Relaxed structures: WSeTe on PtTeS

In the stack, the two sheets are strained by up to about 3% to share a cell.

The stack (Pt7S7Se9Te16W9), relaxed in r2SCAN+rVV10:
48
Lattice="10.1001 0 0 -5.05 8.7469 0 0 0 23.6451" pbc="T T F"
Te 2.166 0.415 7.036
Te 8.656 1.667 7.036
Te 5.05 2.916 7.029
Te 1.444 4.167 7.035
Te -2.163 5.415 7.034
Te 4.328 6.663 7.033
Te 0.72 7.913 7.036
Pt 6.491 1.249 8.441
Pt 2.887 2.5 8.44
Pt -0.721 3.751 8.443
Pt 5.772 4.997 8.438
Pt 2.163 6.247 8.443
Pt -1.441 7.497 8.444
Pt -5.05 8.746 8.44
S 4.327 0.83 9.625
S 0.731 2.083 9.611
S 7.214 3.337 9.623
S 3.612 4.582 9.627
S 0.005 5.833 9.627
S -3.612 7.069 9.62
S 2.875 8.336 9.618
Te 3.673 2.118 13.147
Te 7.043 2.106 13.15
Te -1.377 5.028 13.145
Te 1.989 5.03 13.144
Te 5.363 5.03 13.143
Te 0.312 7.944 13.142
Te 0.304 2.114 13.163
Te 3.684 7.942 13.156
Te -3.052 7.953 13.153
W 0.312 0.169 15.04
W 3.68 0.172 15.032
W 7.043 0.166 15.033
W -1.378 3.087 15.036
W 1.993 3.089 15.034
W 5.36 3.086 15.03
W -3.056 6.003 15.031
W 0.309 6.002 15.03
W 3.677 5.998 15.031
Se 0.309 2.116 16.67
Se 3.677 2.115 16.666
Se 7.041 2.113 16.667
Se -1.374 5.031 16.667
Se 1.992 5.031 16.666
Se 5.361 5.029 16.665
Se -3.054 7.945 16.668
Se 0.31 7.944 16.666
Se 3.676 7.943 16.669
